Relaxed surfaces of ZrSrN2 (P63/mmc)

Miller indices refer to the conventional cell with roughly a = 3.4 Å, c = 12.1 Å. A slab's termination, or an adsorbate's site, needn't be the most stable one. Unless it was free, the lattice is the bulk crystal's, which may come from another functional.

A (10-10) slab (16 N, 8 Sr and 8 Zr atoms), relaxed in r2SCAN:
32
Lattice="3.3585 0 0 0 11.8547 0 0 0 28.0038" pbc="T T F"
Sr 1.679 8.891 7.723
N 0 7.242 8.819
N 0 10.54 8.819
Zr 1.679 6.13 9.794
Zr 1.679 11.652 9.794
N 0 1.055 10.617
N 0 4.872 10.617
Sr 0 8.891 10.741
Sr 1.679 2.964 11.167
N 1.679 7.132 11.613
N 1.679 10.65 11.613
Zr 0 0.073 12.564
Zr 0 5.854 12.564
N 1.679 1.192 13.481
N 1.679 4.735 13.481
Sr 1.679 8.891 13.619
Sr 0 2.964 14.385
N 0 7.12 14.523
N 0 10.662 14.523
Zr 1.679 6.001 15.44
Zr 1.679 11.781 15.44
N 0 1.205 16.391
N 0 4.723 16.391
Sr 0 8.891 16.837
Sr 1.679 2.964 17.263
N 1.679 6.983 17.387
N 1.679 10.799 17.387
Zr 0 0.203 18.21
Zr 0 5.725 18.21
N 1.679 1.314 19.185
N 1.679 4.613 19.185
Sr 0 2.964 20.281

A (20-21) slab (32 N, 16 Sr and 16 Zr atoms), relaxed in r2SCAN with the first 28 atoms held:
64
Lattice="3.3585 0 0 1.6793 23.8871 0 0 0 28.8966" pbc="T T F"
N 1.679 21.764 12.03
Sr 1.679 7.998 12.295
Zr 3.359 16.941 12.416
Sr 3.359 1.997 12.536
N 1.679 12.119 12.801
N 3.359 6.117 13.041
Zr 3.359 22.825 13.137
N 1.679 15.645 13.233
N 3.359 9.643 13.474
Sr 1.679 19.765 13.739
Zr 1.679 4.821 13.859
Sr 3.359 13.764 13.979
N 0 -0.002 14.244
N 3.359 17.884 14.485
Zr 1.679 10.704 14.581
N 3.359 3.524 14.677
N 3.359 21.41 14.917
Sr 3.359 7.644 15.182
Zr 1.679 16.587 15.302
Sr 1.679 1.643 15.423
N 3.359 11.765 15.688
N 1.679 5.763 15.928
Zr 1.679 22.47 16.024
N 3.359 15.291 16.12
N 1.679 9.289 16.361
Sr 3.359 19.411 16.626
Zr 3.359 4.467 16.746
Sr 1.679 13.41 16.866
N 3.359 10.27 8.031
Sr 1.679 20.532 7.96
N 3.359 18.761 8.845
Zr 1.679 11.118 8.887
Sr 3.359 8.147 9.2
N 3.359 22.072 9.274
Zr 1.679 17.494 9.685
N 3.359 12.381 10.007
N 1.679 6.388 10.316
N 3.359 16.206 10.362
Zr 1.679 23.058 10.379
N 1.679 9.882 10.614
Sr 1.679 14.125 10.723
Sr 3.359 20.151 10.905
Zr 3.359 5.244 11.134
N 1.679 0.234 11.432
N 1.679 18.293 11.632
Zr 3.359 11.076 11.657
N 1.679 3.917 11.946
N 3.359 23.563 17.139
Zr 3.359 10.534 17.349
N 1.679 17.416 17.327
N 1.679 3.171 17.6
N 1.679 21.201 17.79
Zr 3.359 16.132 18.03
Sr 1.679 7.101 18.236
Sr 3.359 1.28 18.262
N 1.679 11.466 18.455
N 3.359 5.412 18.805
Zr 3.359 22.261 18.778
N 1.679 14.842 18.892
Zr 1.679 3.939 19.53
Sr 3.359 13.107 19.808
N 1.679 23.306 19.924
N 3.359 2.785 20.299
Sr 1.679 0.843 21.228
